Relaxed surfaces of Er5Hg2Te2 (Cmce)

Miller indices refer to the conventional cell with roughly a = 15.4 Å, b = 8.0 Å, c = 8.0 Å. A slab's termination, or an adsorbate's site, needn't be the most stable one. Unless it was free, the lattice is the bulk crystal's, which may come from another functional.

A (100) slab with N added as an adsorbate (10 Er, 4 Hg, 1 N and 4 Te atoms), relaxed in RPBE with the first 12 atoms held:
19
Lattice="8.0798 0 0 0 8.1015 0 0 0 21.6394" pbc="T T F"
Te 0 0 6.374
Te 4.04 4.051 6.374
Er 2.668 1.377 7.58
Er 6.708 2.673 7.58
Er 1.372 5.428 7.58
Er 5.412 6.724 7.58
Er 0 0 9.57
Hg 5.105 1.068 9.57
Hg 1.065 2.983 9.57
Er 4.04 4.051 9.57
Hg 7.015 5.118 9.57
Hg 2.975 7.034 9.57
Er 2.705 1.338 11.454
Er 6.833 2.773 11.801
Er 1.278 5.303 11.8
Er 6.075 6.056 12.237
N 7.534 4.599 12.643
Te 0.203 0.114 12.857
Te 3.924 3.842 12.859

A (100) slab (10 Er, 4 Hg and 4 Te atoms), relaxed in RPBE with the first 12 atoms held:
18
Lattice="8.0798 0 0 0 8.1015 0 0 0 21.6394" pbc="T T F"
Te 0 0 6.374
Te 4.04 4.051 6.374
Er 2.668 1.377 7.58
Er 6.708 2.673 7.58
Er 1.372 5.428 7.58
Er 5.412 6.724 7.58
Er 0 0 9.57
Hg 5.105 1.068 9.57
Hg 1.065 2.983 9.57
Er 4.04 4.051 9.57
Hg 7.015 5.118 9.57
Hg 2.975 7.034 9.57
Er 2.669 1.376 11.554
Er 6.709 2.672 11.556
Er 1.373 5.427 11.557
Er 5.419 6.718 11.56
Te 4.041 4.047 12.767
Te 0.004 8.101 12.767

A (100) slab (20 Er, 8 Hg and 8 Te atoms, net moment 3.9 μB), relaxed in r2SCAN+rVV10:
36
Lattice="7.9121 0 0 0 7.9345 0 0 0 29.0757" pbc="T T F"
Te 0 0 7.63
Te 3.956 3.967 7.63
Er 2.618 1.342 8.794
Er 6.574 2.626 8.794
Er 1.339 5.309 8.794
Er 5.295 6.593 8.794
Er 0 0 10.752
Hg 4.999 1.051 10.757
Hg 1.043 2.916 10.757
Er 3.956 3.967 10.752
Hg 6.869 5.018 10.757
Hg 2.913 6.883 10.757
Er 2.65 1.317 12.696
Er 6.606 2.65 12.696
Er 1.306 5.284 12.696
Er 5.262 6.617 12.696
Te 0 0 13.87
Te 3.956 3.967 13.87
Te 3.956 0 15.205
Te 0 3.967 15.205
Er 1.306 1.317 16.379
Er 5.262 2.65 16.379
Er 2.65 5.284 16.379
Er 6.606 6.617 16.379
Er 3.956 0 18.324
Hg 6.869 1.051 18.319
Hg 2.913 2.916 18.319
Er 0 3.967 18.324
Hg 4.999 5.018 18.319
Hg 1.043 6.883 18.319
Er 1.339 1.342 20.282
Er 5.295 2.626 20.282
Er 2.618 5.309 20.282
Er 6.574 6.593 20.282
Te 3.956 0 21.446
Te 0 3.967 21.446
